Relaxed point defects in Y2WO6 (P2/c)

Each is one defect in a periodic cell, named by the atoms that it adds and removes. Nearby atoms may have rearranged, and its site needn't be the most stable one. Unless it was free, the lattice is the bulk crystal's, which may come from another functional.

One O vacancy (O47W8Y16, charge +2), loosely relaxed in r2SCAN:
71
Lattice="7.6214 -5.3386 0.0008 7.6214 5.3386 0.0008 -2.8371 0 11.0033" pbc="T T T"
O 6.521 1.897 0.546
O 6.438 -3.48 0.567
O 10.073 0.078 0.807
Y 5.112 -1.662 0.859
Y 5.14 3.701 0.865
O 10.69 -2.485 1.138
O 10.615 2.833 1.085
W 8.907 3.877 1.118
O 2.219 0.076 1.238
W 8.972 -1.356 1.279
O 7.218 -0.807 1.277
O 7.273 4.629 1.403
O 4.796 -0.151 2.531
O 12.415 -0.169 2.524
O 8.623 -2.808 2.57
O 8.583 2.712 2.587
Y 6.753 -4.226 2.772
Y 6.908 0.942 2.777
Y 10.696 1.26 2.769
Y 3.262 1.441 2.813
O 5.151 -2.704 2.994
O 8.995 -0.199 3.022
O 5.257 2.621 3.013
O 6.672 4.626 4.224
W 4.756 -1.287 4.28
O 6.528 -0.778 4.295
W 4.897 4.065 4.297
O 3.107 -2.463 4.375
O 3.199 2.946 4.431
Y 8.671 -1.665 4.685
O 3.551 0.115 4.703
O 11.428 0.161 4.752
Y 8.66 3.578 4.796
O 7.333 -3.479 5
O 7.348 1.814 4.994
O 4.966 -1.821 6.04
O 5.128 3.489 6.037
O 1.013 -0.142 6.304
O 8.712 -0.116 6.296
Y 3.682 -3.678 6.4
Y 3.707 1.667 6.399
O 9.223 -2.894 6.657
O 5.784 0.713 6.727
O 9.212 2.462 6.666
O 5.793 -4.56 6.754
W 7.55 -4.025 6.775
W 7.534 1.266 6.781
O 7.145 2.681 8.035
O 7.155 -2.637 8.084
O 3.354 0.191 8.062
O 11.015 0.186 8.06
Y 5.49 4.373 8.229
Y 1.667 -1.27 8.297
Y 9.317 -1.296 8.272
Y 5.471 -1.004 8.284
O 3.837 -2.62 8.528
O 7.58 0.131 8.478
O -0.049 0.167 8.53
O 3.828 2.727 8.503
W 3.432 -4.031 9.788
O 5.163 0.723 9.801
W 3.416 1.316 9.779
O 5.177 -4.629 9.862
O 1.753 -2.868 9.881
O 1.755 2.475 9.897
Y 7.329 1.56 10.128
Y 7.29 -3.699 10.19
O 2.232 -0.068 10.297
O 9.893 -0.097 10.257
O 5.899 3.401 10.394
O 5.93 -1.906 10.528

One Y vacancy (O48W8Y15, charge -3), loosely relaxed in r2SCAN:
71
Lattice="7.6214 -5.3386 0.0008 7.6214 5.3386 0.0008 -2.8371 0 11.0033" pbc="T T T"
O 6.402 -3.481 0.537
O 6.514 1.811 0.559
Y 5.121 -1.651 0.846
O 2.531 0.05 0.817
O 10.009 0.194 0.779
Y 5.169 3.637 0.844
O 10.669 2.839 1.146
W 9.024 -1.359 1.179
W 9.028 4.045 1.223
O 7.245 4.595 1.237
O 10.709 -2.281 1.337
O 7.214 -0.811 1.311
O 8.562 -2.787 2.503
O 4.798 -0.2 2.52
O 12.422 -0.2 2.511
O 8.595 2.602 2.533
Y 6.969 0.938 2.737
Y 3.078 1.284 2.684
Y 6.932 -4.363 2.759
Y 10.685 1.251 2.756
O 5.236 -2.74 3.004
O 1.39 -0.181 3.014
O 9.015 -0.198 3.042
O 5.276 2.581 2.998
W 4.832 4.013 4.233
W 4.826 -1.312 4.252
O 6.582 -0.768 4.304
O 6.59 4.569 4.269
O 3.15 -2.469 4.362
O 3.17 2.868 4.35
Y 8.674 -1.724 4.639
O 3.728 0.141 4.7
O 11.35 0.124 4.729
Y 8.695 3.705 4.653
O 7.362 -3.532 4.969
O 7.365 1.859 4.983
O 4.979 -1.831 6.035
O 5.049 3.484 6.004
O 1.151 -0.086 6.222
O 8.676 -0.124 6.256
Y 3.693 -3.681 6.364
Y 3.707 1.662 6.359
O 9.283 -2.883 6.637
O 5.766 -4.566 6.722
O 5.822 0.735 6.726
W 7.571 1.308 6.747
O 9.241 2.473 6.655
W 7.546 -4.024 6.815
O 7.161 -2.457 7.773
O 3.392 0.197 8.01
O 10.929 0.19 7.992
O 7.144 2.752 7.989
Y 1.663 -1.225 8.238
Y 9.265 -1.321 8.281
Y 5.497 -0.99 8.289
Y 5.498 4.399 8.262
O -0.035 0.213 8.371
O 3.896 2.733 8.429
O 3.848 -2.619 8.502
O 7.623 0.213 8.486
O 5.201 0.794 9.737
O 5.068 -4.691 9.815
W 3.417 -4.046 9.768
O 1.71 -2.824 9.839
W 3.407 1.332 9.763
O 1.895 2.487 9.889
Y 7.284 1.681 10.14
O 2.394 -0.164 10.215
O 9.861 -0.109 10.249
O 5.946 -1.802 10.475
O 5.949 3.474 10.466

One Y vacancy (O48W8Y15, charge -2, atomic moments summing to 0.8 μB), loosely relaxed in r2SCAN:
71
Lattice="7.6214 -5.3386 0.0008 7.6214 5.3386 0.0008 -2.8371 0 11.0033" pbc="T T T"
O 6.448 -3.489 0.533
O 6.505 1.809 0.555
O 2.519 0.059 0.82
O 10.018 0.185 0.769
Y 5.16 3.631 0.847
Y 5.133 -1.664 0.875
O 10.665 2.845 1.145
W 9.023 -1.359 1.164
W 9.027 4.045 1.214
O 7.243 4.591 1.22
O 10.704 -2.286 1.335
O 7.215 -0.811 1.316
O 8.566 -2.772 2.513
O 4.787 -0.197 2.544
O 12.43 -0.199 2.508
O 8.588 2.613 2.539
Y 6.941 -4.366 2.715
Y 6.964 0.94 2.738
Y 3.066 1.285 2.694
Y 10.692 1.254 2.746
O 5.24 -2.741 3.016
O 1.373 -0.172 3.023
O 9.013 -0.17 3.031
O 5.284 2.591 3.002
W 4.847 4.022 4.225
W 4.815 -1.31 4.258
O 6.572 -0.763 4.317
O 6.596 4.6 4.277
O 3.143 -2.481 4.356
O 3.185 2.866 4.359
Y 8.719 -1.659 4.606
Y 8.687 3.677 4.628
O 3.662 0.112 4.735
O 11.341 0.114 4.722
O 7.355 -3.475 4.944
O 7.366 1.86 4.985
O 4.976 -1.844 6.039
O 5.065 3.498 6.008
Y 3.666 -3.693 6.346
O 0.978 -0.124 6.349
O 8.695 -0.107 6.264
Y 3.724 1.682 6.355
O 9.264 -2.882 6.617
O 9.243 2.489 6.642
O 5.756 -4.533 6.746
W 7.481 -3.899 6.734
O 5.821 0.743 6.72
W 7.567 1.312 6.752
O 7.142 -2.455 7.82
O 3.388 0.189 7.999
O 10.944 0.18 7.988
O 7.16 2.745 8.005
Y 5.466 4.343 8.243
Y 1.779 -1.327 8.299
Y 9.284 -1.311 8.281
Y 5.476 -0.958 8.298
O 0.055 0.185 8.296
O 3.879 2.729 8.424
O 3.844 -2.626 8.506
O 7.617 0.203 8.482
O 5.192 0.807 9.733
O 5.12 -4.699 9.773
W 3.46 -4.068 9.774
W 3.392 1.324 9.773
O 1.729 -2.863 9.88
O 1.883 2.475 9.879
Y 7.28 1.673 10.145
O 2.399 -0.184 10.229
O 9.904 -0.126 10.245
O 5.935 -1.804 10.466
O 5.954 3.474 10.455

One W vacancy (O48W7Y16, charge -6), loosely relaxed in r2SCAN:
71
Lattice="7.6214 -5.3386 0.0008 7.6214 5.3386 0.0008 -2.8371 0 11.0033" pbc="T T T"
O 6.404 -3.487 0.531
O 6.518 1.881 0.598
O 2.433 0.124 0.742
Y 5.152 -1.67 0.813
O 10.107 0.149 0.759
Y 5.144 3.681 0.865
O 10.703 -2.424 1.056
O 10.685 2.88 1.146
W 8.982 -1.317 1.246
O 7.21 -0.73 1.285
W 8.994 4.015 1.272
O 7.241 4.561 1.281
O 8.63 -2.819 2.317
O 4.807 -0.198 2.405
O 12.384 -0.188 2.493
O 8.613 2.557 2.516
Y 3.119 1.284 2.633
Y 6.879 -4.34 2.813
Y 6.922 1 2.758
Y 10.694 1.259 2.769
O 5.19 -2.719 2.924
O 5.256 2.573 2.945
O 1.485 -0.241 2.998
O 9.023 -0.235 2.993
O 3.109 2.911 4.123
W 4.853 -1.312 4.217
O 6.59 -0.725 4.21
W 4.767 3.974 4.286
O 6.546 4.497 4.264
O 3.161 -2.432 4.355
O 7.397 -3.488 4.581
O 3.87 0.213 4.563
Y 8.606 -1.843 4.715
O 11.3 0.108 4.717
Y 1.088 -1.533 4.769
O 7.333 1.909 4.942
O 4.928 3.301 5.95
O 5.04 -1.769 5.998
O 1.8 -0.214 6.241
O 8.491 -0.152 6.247
Y 3.845 -3.691 6.401
Y 3.442 1.405 6.38
O 9.554 -2.531 6.55
O 5.756 0.762 6.738
W 7.516 1.333 6.711
O 9.196 2.403 6.669
O 5.533 -4.74 6.803
O 7.098 2.746 7.984
O 10.769 0.306 8.071
Y 9.188 -1.342 8.247
Y 1.656 -1.178 8.195
O 3.479 0.188 8.199
Y 5.564 4.438 8.169
O 7.204 -2.325 8.326
Y 5.595 -0.967 8.312
O 3.86 -2.569 8.516
O 7.634 0.319 8.507
O 3.874 2.741 8.596
O -0.072 -0.12 8.829
W 3.368 -4.02 9.724
O 5.103 -4.596 9.795
O 1.739 -2.829 9.845
W 3.491 1.34 9.807
O 5.261 0.768 9.871
O 1.8 2.424 9.914
Y 7.274 -3.69 9.969
Y 7.299 1.723 10.139
O 2.357 -0.09 10.305
O 9.885 -0.115 10.307
O 5.813 -1.858 10.539
O 5.903 3.434 10.545

One W vacancy (O48W7Y16, charge -5, atomic moments summing to 0.9 μB), loosely relaxed in r2SCAN:
71
Lattice="7.6214 -5.3386 0.0008 7.6214 5.3386 0.0008 -2.8371 0 11.0033" pbc="T T T"
O 6.413 -3.501 0.517
O 6.515 1.873 0.599
Y 5.153 -1.672 0.807
O 2.435 0.122 0.751
O 10.094 0.139 0.765
Y 5.143 3.677 0.86
O 10.684 -2.436 1.074
O 10.68 2.878 1.137
W 8.979 -1.325 1.266
O 7.212 -0.737 1.291
W 8.988 4.017 1.266
O 7.231 4.565 1.267
O 8.598 -2.804 2.397
O 4.808 -0.203 2.41
O 12.383 -0.181 2.487
O 8.61 2.566 2.515
Y 3.111 1.277 2.644
Y 6.862 -4.369 2.805
Y 6.922 1.002 2.76
Y 10.687 1.262 2.765
O 5.191 -2.721 2.925
O 5.25 2.579 2.948
O 1.453 -0.228 2.992
O 9.023 -0.237 3.01
O 3.112 2.922 4.142
W 4.85 -1.305 4.207
O 6.589 -0.737 4.217
W 4.758 3.977 4.284
O 6.541 4.499 4.263
O 3.151 -2.426 4.357
O 3.875 0.22 4.569
O 7.332 -3.541 4.672
Y 8.587 -1.853 4.727
O 11.328 0.14 4.732
Y 1.07 -1.523 4.767
O 7.33 1.909 4.949
O 5.032 -1.784 5.995
O 4.929 3.352 5.975
O 1.777 -0.214 6.245
O 8.52 -0.143 6.234
Y 3.744 -3.613 6.358
Y 3.454 1.414 6.394
O 9.545 -2.547 6.542
O 5.762 0.748 6.735
W 7.511 1.325 6.711
O 9.198 2.405 6.678
O 5.602 -4.667 6.753
O 10.929 0.248 8.018
O 7.09 2.745 7.977
Y 9.213 -1.337 8.228
Y 1.643 -1.163 8.195
O 3.482 0.181 8.204
Y 5.566 4.408 8.221
O 7.217 -2.326 8.327
Y 5.596 -0.975 8.315
O 3.858 -2.589 8.485
O 7.649 0.317 8.496
O 3.887 2.727 8.585
O -0.101 -0.102 8.792
W 3.39 -4.025 9.717
O 5.128 -4.59 9.797
O 1.754 -2.842 9.829
W 3.494 1.332 9.808
O 5.263 0.762 9.875
O 1.812 2.443 9.914
Y 7.291 -3.682 9.981
Y 7.299 1.716 10.14
O 9.9 -0.119 10.245
O 2.335 -0.084 10.301
O 5.905 3.444 10.53
O 5.813 -1.876 10.557

One interstitial O atom (O49W8Y16, charge -2), loosely relaxed in r2SCAN:
73
Lattice="7.6214 -5.3386 0.0008 7.6214 5.3386 0.0008 -2.8371 0 11.0033" pbc="T T T"
O 6.48 -3.486 0.468
O 6.507 1.813 0.487
O 2.51 0.089 0.739
O 10.082 0.081 0.706
Y 5.105 -1.68 0.814
Y 5.15 3.617 0.831
O 10.652 -2.497 1.067
O 7.192 -0.794 1.139
O 10.654 2.839 1.123
W 8.947 -1.336 1.194
O 7.239 4.596 1.239
W 8.98 4.026 1.258
O 12.295 -0.276 2.366
O 8.591 -2.733 2.485
O 4.816 -0.17 2.46
O 8.58 2.58 2.484
Y 6.87 0.979 2.708
Y 3.133 1.277 2.717
O 8.927 -0.164 2.846
Y 10.729 1.218 2.764
Y 6.797 -4.403 2.927
O 5.282 -2.656 2.865
O 5.23 2.612 2.942
O 1.458 -0.228 2.978
O 6.688 4.323 4.098
W 4.88 -1.331 4.222
W 12.42 -1.185 4.245
O 6.626 -0.774 4.232
O 3.197 -2.484 4.303
O 3.235 2.76 4.357
O 12.743 0.719 4.499
Y 8.858 -1.576 4.584
Y 8.712 3.613 4.614
O 10.691 -0.191 4.732
O 3.783 0.1 4.709
O 7.505 -3.486 5.009
O 7.389 1.775 4.967
O 5.082 -1.901 5.976
O 5.026 3.606 6.025
Y 11.449 1.491 6.178
O 1.092 -0.187 6.25
O 8.554 -0.241 6.331
Y 3.794 1.686 6.317
O 9.289 2.361 6.607
O 9.346 -2.913 6.701
O 5.826 0.757 6.749
W 7.602 1.287 6.748
W 7.678 -4.028 6.759
O 5.924 -4.539 6.861
O 7.239 -2.581 8.029
O 3.418 0.182 7.97
O 11.048 0.166 7.967
O 7.193 2.747 7.997
Y 1.755 -1.332 8.195
Y 5.534 -1.016 8.216
Y 9.34 -1.282 8.258
Y 5.547 4.359 8.26
O 3.854 -2.616 8.461
O 0.109 0.177 8.51
O 7.64 0.209 8.524
O 3.891 2.724 8.481
O 5.217 -4.596 9.745
W 3.457 -4.03 9.725
O 5.209 0.723 9.735
W 3.456 1.283 9.713
O 1.751 -2.904 9.825
O 1.792 2.432 9.839
Y 7.305 -3.686 10.131
O 2.351 -0.155 10.179
O 9.99 -0.151 10.201
Y 7.276 1.672 10.154
O 5.931 -1.886 10.414
O 5.939 3.485 10.471

One interstitial O atom (O49W8Y16, charge -1, atomic moments summing to 0.9 μB), loosely relaxed in r2SCAN:
73
Lattice="7.6214 -5.3386 0.0008 7.6214 5.3386 0.0008 -2.8371 0 11.0033" pbc="T T T"
O 6.474 -3.5 0.488
O 6.498 1.822 0.497
O 2.51 0.087 0.736
O 10.076 0.086 0.713
Y 5.114 -1.68 0.815
Y 5.146 3.633 0.829
O 10.657 -2.493 1.092
O 10.658 2.843 1.099
W 8.953 -1.345 1.199
O 7.201 -0.792 1.153
W 8.983 4.019 1.237
O 7.238 4.584 1.22
O 12.334 -0.249 2.412
O 8.577 -2.754 2.486
O 4.816 -0.179 2.472
O 8.591 2.574 2.473
Y 6.89 0.961 2.712
Y 10.688 1.232 2.708
Y 3.113 1.256 2.715
Y 6.828 -4.399 2.844
O 5.272 -2.684 2.88
O 8.943 -0.194 2.88
O 1.447 -0.23 2.962
O 5.247 2.605 2.967
O 6.693 4.37 4.102
W 4.863 -1.337 4.218
O 6.618 -0.787 4.237
W 4.813 4.076 4.231
O 3.205 -2.504 4.307
O 3.212 2.789 4.346
Y 8.794 -1.626 4.596
O 12.756 0.666 4.621
Y 8.727 3.627 4.613
O 10.834 -0.111 4.656
O 3.753 0.092 4.703
O 7.45 -3.492 5.002
O 7.397 1.791 4.957
O 5.066 -1.884 5.986
O 5.035 3.567 6.008
O 1.092 -0.169 6.249
Y 3.796 -3.779 6.269
O 8.633 -0.199 6.292
Y 3.775 1.661 6.324
O 9.287 2.395 6.607
O 9.321 -2.899 6.659
O 5.835 0.752 6.725
W 7.605 1.291 6.733
W 7.664 -4.03 6.768
O 5.907 -4.535 6.885
O 7.242 -2.578 8.027
O 3.421 0.179 7.976
O 11.047 0.164 7.983
O 7.193 2.742 7.985
Y 1.75 -1.318 8.204
Y 9.338 -1.285 8.249
Y 5.53 -1.005 8.217
Y 5.537 4.351 8.266
O 3.86 -2.625 8.456
O 0.103 0.185 8.504
O 7.638 0.2 8.491
O 3.877 2.72 8.469
W 3.455 -4.036 9.736
O 5.208 0.73 9.739
W 3.455 1.29 9.724
O 5.213 -4.597 9.757
O 1.764 -2.898 9.824
O 1.79 2.443 9.845
Y 7.31 -3.685 10.132
Y 7.286 1.666 10.131
O 2.348 -0.145 10.186
O 9.972 -0.146 10.204
O 5.935 -1.889 10.428
O 5.94 3.478 10.456

One interstitial Y atom (O48W8Y17, charge +3), loosely relaxed in r2SCAN:
73
Lattice="7.6214 -5.3386 0.0008 7.6214 5.3386 0.0008 -2.8371 0 11.0033" pbc="T T T"
O 6.186 -3.507 0.406
O 6.522 1.825 0.546
Y 8.2 -3.974 0.636
O 2.443 0.151 0.718
O 10.162 0.196 0.734
Y 5.156 -1.572 0.803
Y 5.266 3.731 0.875
O 7.364 -0.796 1.171
O 10.728 2.899 1.153
O 10.757 -2.38 1.256
W 9.162 -1.21 1.305
W 9.085 3.88 1.339
O 7.316 4.74 1.314
O 8.557 -2.841 2.498
O 4.859 -0.199 2.486
O 8.592 2.494 2.503
O 12.465 -0.221 2.576
Y 6.893 0.932 2.753
Y 3.205 1.251 2.789
Y 10.812 1.279 2.766
O 5.236 -2.751 2.98
O 1.565 -0.344 2.974
O 9.148 -0.267 3
O 5.278 2.579 3.001
Y 6.708 -4.418 3.145
O 6.632 -0.8 4.231
W 4.872 -1.328 4.275
W 4.804 3.933 4.315
O 3.185 -2.484 4.366
O 3.171 2.818 4.384
O 6.589 4.488 4.396
Y 8.704 -1.711 4.661
O 3.773 0.098 4.723
O 11.375 0.084 4.736
Y 8.697 3.611 4.674
O 7.31 1.82 4.938
O 7.298 -3.44 5.028
O 5.094 -1.882 6.018
O 4.995 3.428 6.078
O 1.086 -0.092 6.229
O 8.619 -0.146 6.228
Y 3.695 -3.659 6.29
Y 3.682 1.595 6.39
O 9.226 -2.902 6.637
O 9.199 2.44 6.599
O 5.789 -4.586 6.737
O 5.767 0.688 6.704
W 7.5 1.282 6.695
W 7.552 -4.053 6.766
O 10.844 0.216 7.922
O 7.102 2.71 7.968
O 7.216 -2.669 8.084
Y 1.694 -1.267 8.149
O 3.411 0.164 8.084
Y 9.208 -1.266 8.187
Y 5.501 4.327 8.205
Y 5.509 -1.04 8.252
O 3.749 -2.584 8.388
O -0.048 0.114 8.439
O 7.544 0.167 8.448
O 3.951 2.675 8.499
W 10.772 1.3 9.521
O 4.959 -4.616 9.648
O 1.658 -2.802 9.748
O 5.217 0.629 9.83
W 3.528 1.324 9.761
O 1.947 2.635 9.882
Y 0.183 1.547 10.043
Y 7.255 1.667 10.059
O 9.706 -0.074 10.153
O 2.138 0.063 10.218
O 6.071 -2.122 10.592
O 5.897 3.45 10.573

One interstitial Y atom (O48W8Y17, charge +2, atomic moments summing to 1 μB), loosely relaxed in r2SCAN:
73
Lattice="7.6214 -5.3386 0.0008 7.6214 5.3386 0.0008 -2.8371 0 11.0033" pbc="T T T"
O 6.288 -3.416 0.381
O 6.517 1.844 0.544
Y 8.261 -4.138 0.743
O 2.578 0.112 0.684
O 10.159 0.123 0.726
Y 5.107 -1.561 0.799
Y 5.219 3.734 0.888
O 10.739 2.813 1.117
O 10.71 -2.454 1.236
O 7.32 -0.757 1.153
W 9.083 -1.259 1.267
W 9.056 3.851 1.276
O 7.187 4.71 1.323
O 8.508 -2.796 2.494
O 4.871 -0.209 2.507
O 12.41 -0.234 2.608
O 8.58 2.508 2.573
Y 6.919 0.947 2.757
Y 3.223 1.22 2.782
Y 10.752 1.271 2.763
O 1.455 -0.236 2.922
O 5.231 -2.758 2.986
O 9.094 -0.25 2.978
O 5.261 2.573 3.013
Y 6.677 -4.454 3.149
W 4.884 -1.34 4.273
O 6.635 -0.79 4.252
W 4.772 3.926 4.32
O 3.181 -2.482 4.364
O 3.153 2.793 4.379
O 6.558 4.483 4.424
Y 8.707 -1.689 4.648
Y 8.698 3.634 4.634
O 3.764 0.078 4.726
O 11.315 0.057 4.761
O 7.321 -3.439 5.016
O 7.308 1.834 4.956
O 5.097 -1.893 6.019
O 4.965 3.422 6.088
O 1.113 -0.073 6.218
O 8.648 -0.127 6.237
Y 3.692 -3.666 6.296
Y 3.678 1.582 6.386
O 9.237 -2.88 6.643
O 9.209 2.459 6.593
O 5.804 -4.581 6.721
O 5.782 0.69 6.714
W 7.515 1.296 6.705
W 7.566 -4.039 6.759
O 10.923 0.213 7.957
O 7.118 2.714 7.977
O 7.22 -2.648 8.064
Y 1.708 -1.259 8.144
O 3.429 0.165 8.072
Y 9.26 -1.244 8.196
Y 5.499 4.342 8.21
Y 5.522 -1.035 8.258
O 3.773 -2.58 8.376
O -0.029 0.128 8.422
O 7.57 0.165 8.458
O 3.93 2.685 8.495
W 10.856 1.338 9.574
O 5.047 -4.588 9.676
O 1.686 -2.802 9.739
O 5.227 0.653 9.82
W 3.528 1.331 9.767
O 1.929 2.639 9.885
Y 0.137 1.577 10.04
Y 7.287 1.649 10.086
O 9.768 -0.041 10.173
O 2.171 0.056 10.197
O 5.903 3.455 10.512
O 6.021 -2.132 10.58

One interstitial W atom (O48W9Y16, charge +6), loosely relaxed in r2SCAN:
73
Lattice="7.6214 -5.3386 0.0008 7.6214 5.3386 0.0008 -2.8371 0 11.0033" pbc="T T T"
W 11.368 -0.783 0.051
O 6.465 -3.278 0.436
O 6.436 1.667 0.509
Y 4.95 -1.569 0.806
O 2.799 0.163 0.812
O 9.86 0.245 0.756
O 7.529 5.14 1.146
O 7.101 -0.815 1.214
O 10.549 2.873 1.152
W 1.516 -1.109 1.295
O 10.771 -2.06 1.413
W 8.786 -1.373 1.377
Y 6.137 3.574 1.467
O 12.256 -0.028 1.614
O 8.223 2.822 2.341
O 8.62 -2.786 2.556
O 4.837 -0.22 2.58
Y 6.846 -4.124 2.739
Y 10.722 1.264 2.709
Y 3.234 1.334 2.775
O 5.134 -2.758 2.932
Y 6.861 0.807 2.855
O 1.594 -0.175 2.993
O 8.963 -0.209 3.002
O 5.223 2.478 3.17
O 6.393 4.59 3.823
O 3.1 -2.521 4.331
W 4.792 -1.373 4.273
O 6.583 -0.853 4.33
O 3.167 2.865 4.47
W 4.812 3.85 4.506
Y 1.09 -1.576 4.579
O 11.47 0.059 4.561
O 3.714 0.069 4.744
Y 8.66 -1.684 4.757
O 7.358 -3.505 4.948
O 7.254 1.974 4.889
O 5.004 -1.932 6.025
O 1.113 -0.107 6.242
O 5.112 3.327 6.186
Y 3.682 -3.714 6.323
Y 3.631 1.448 6.427
O 8.509 -0.11 6.489
O 9.203 2.467 6.549
O 5.791 -4.676 6.622
O 9.262 -2.9 6.626
W 7.516 1.431 6.578
W 7.528 -4.085 6.703
O 5.907 0.642 6.914
O 7.201 -2.694 7.992
O 10.994 0.187 8.021
O 7.137 2.659 8.004
O 3.456 0.039 8.069
Y 9.404 -1.352 8.204
Y 1.657 -1.336 8.203
Y 5.547 -1.167 8.259
Y 5.45 4.429 8.302
O -0.087 0.084 8.401
O 3.78 -2.587 8.464
O 3.667 2.629 8.664
O 7.844 -0.174 9.389
O 5.213 -4.437 9.71
W 3.467 -3.93 9.751
O 5.242 0.542 9.788
W 3.557 1.136 9.755
O 9.286 2.368 9.843
O 2.097 0.03 10.138
Y -0.26 1.47 10.067
Y 7.098 1.892 10.134
O 9.038 -2.403 10.246
O 10.236 -0.29 10.332
O 5.895 3.704 10.495
O 6.129 -1.951 10.635

One interstitial W atom (O48W9Y16, charge +7, atomic moments summing to 0.8 μB), loosely relaxed in r2SCAN:
73
Lattice="7.6214 -5.3386 0.0008 7.6214 5.3386 0.0008 -2.8371 0 11.0033" pbc="T T T"
O 6.478 -3.261 0.432
O 6.45 1.615 0.495
Y 4.943 -1.574 0.787
O 2.776 0.2 0.848
O 9.844 0.304 0.759
O 10.54 2.91 1.145
O 7.485 5.131 1.137
O 7.108 -0.82 1.193
W 1.491 -1.09 1.302
Y 6.106 3.54 1.383
W 8.777 -1.294 1.472
O 10.894 -1.891 1.606
O 12.175 -0.138 1.644
O 8.22 2.828 2.328
O 8.662 -2.755 2.57
O 4.842 -0.24 2.571
Y 10.711 1.319 2.716
Y 6.898 -4.129 2.759
Y 3.245 1.303 2.82
O 5.135 -2.792 2.92
Y 6.821 0.834 2.88
O 8.958 -0.17 3.022
O 1.542 -0.145 3.001
O 5.237 2.481 3.159
O 6.394 4.6 3.831
O 3.095 -2.503 4.33
W 4.807 -1.393 4.259
O 6.597 -0.875 4.31
O 11.454 0.061 4.547
O 3.173 2.853 4.478
W 4.813 3.862 4.491
Y 8.687 3.761 4.575
O 3.742 0.06 4.739
Y 8.676 -1.687 4.79
O 7.366 -3.497 4.947
O 7.255 1.966 4.886
O 5.019 -1.956 6.011
O 1.111 -0.108 6.222
O 5.112 3.344 6.174
Y 11.298 1.611 6.316
Y 3.646 1.453 6.413
O 8.505 -0.127 6.503
O 9.2 2.452 6.537
O 5.781 -4.669 6.617
O 9.267 -2.911 6.63
W 7.516 1.422 6.576
W 7.524 -4.099 6.691
O 5.893 0.642 6.877
O 7.217 -2.719 8.007
O 3.453 0.029 8.047
O 7.127 2.642 7.994
O 10.98 0.184 8.054
Y 9.407 -1.379 8.194
Y 1.658 -1.348 8.179
Y 5.56 -1.169 8.177
Y 5.438 4.427 8.288
O -0.101 0.041 8.363
O 3.784 -2.577 8.463
O 3.67 2.619 8.684
O 7.79 -0.183 9.322
O 5.215 -4.414 9.707
W 3.464 -3.912 9.743
W 3.564 1.095 9.733
O 5.243 0.477 9.772
O 9.277 2.381 9.837
Y -0.223 1.386 10.032
O 2.067 0.03 10.113
Y 7.075 1.913 10.129
O 9.039 -2.434 10.313
O 10.13 -0.224 10.372
O 5.888 3.732 10.492
O 6.465 -1.929 10.789
W 8.429 -0.807 10.969

One interstitial W atom (O48W9Y16, charge +5, atomic moments summing to 1 μB), loosely relaxed in r2SCAN:
73
Lattice="7.6214 -5.3386 0.0008 7.6214 5.3386 0.0008 -2.8371 0 11.0033" pbc="T T T"
W 11.399 -0.82 0.062
O 6.471 -3.26 0.443
O 6.421 1.683 0.518
Y 4.954 -1.568 0.812
O 2.803 0.139 0.802
O 9.856 0.219 0.79
O 7.1 -0.793 1.228
O 10.561 2.853 1.153
O 7.555 5.147 1.157
W 1.521 -1.133 1.293
O 10.75 -2.138 1.365
W 8.788 -1.365 1.36
Y 6.109 3.62 1.438
O 12.271 -0.006 1.672
O 8.236 2.809 2.351
O 8.611 -2.78 2.556
O 4.834 -0.206 2.584
Y 6.827 -4.118 2.728
Y 10.714 1.248 2.716
Y 3.229 1.338 2.769
O 5.134 -2.74 2.939
Y 6.868 0.825 2.85
O 1.625 -0.199 2.997
O 8.954 -0.209 3.032
O 5.223 2.498 3.159
O 6.414 4.596 3.845
O 3.104 -2.514 4.339
W 4.79 -1.36 4.279
O 6.578 -0.84 4.334
O 3.17 2.877 4.468
W 4.824 3.86 4.502
Y 1.087 -1.581 4.577
O 11.485 0.069 4.571
Y 8.65 -1.691 4.744
O 3.722 0.087 4.755
O 7.346 -3.511 4.944
O 7.248 1.976 4.9
O 5.005 -1.92 6.03
O 1.102 -0.119 6.24
O 5.121 3.326 6.18
Y 3.691 -3.708 6.335
Y 3.633 1.469 6.435
O 8.513 -0.113 6.456
O 5.788 -4.695 6.618
O 9.248 -2.909 6.623
W 7.522 1.423 6.586
O 9.205 2.464 6.553
W 7.519 -4.09 6.701
O 5.906 0.646 6.919
O 7.164 -2.7 7.967
O 11.007 0.182 8.003
O 7.144 2.653 8.015
O 3.441 0.061 8.067
Y 1.662 -1.333 8.208
Y 9.396 -1.339 8.201
Y 5.545 -1.152 8.282
Y 5.446 4.42 8.314
O -0.084 0.088 8.406
O 3.783 -2.587 8.456
O 3.688 2.645 8.643
O 7.861 -0.172 9.33
O 5.211 -4.448 9.709
W 3.463 -3.935 9.761
O 1.672 -2.949 9.848
O 5.211 0.563 9.801
W 3.527 1.167 9.764
O 9.041 -2.465 10.15
O 2.107 0.013 10.145
Y -0.266 1.484 10.075
Y 7.121 1.84 10.14
O 10.268 -0.254 10.343
O 5.892 3.665 10.502
O 6.073 -1.958 10.623
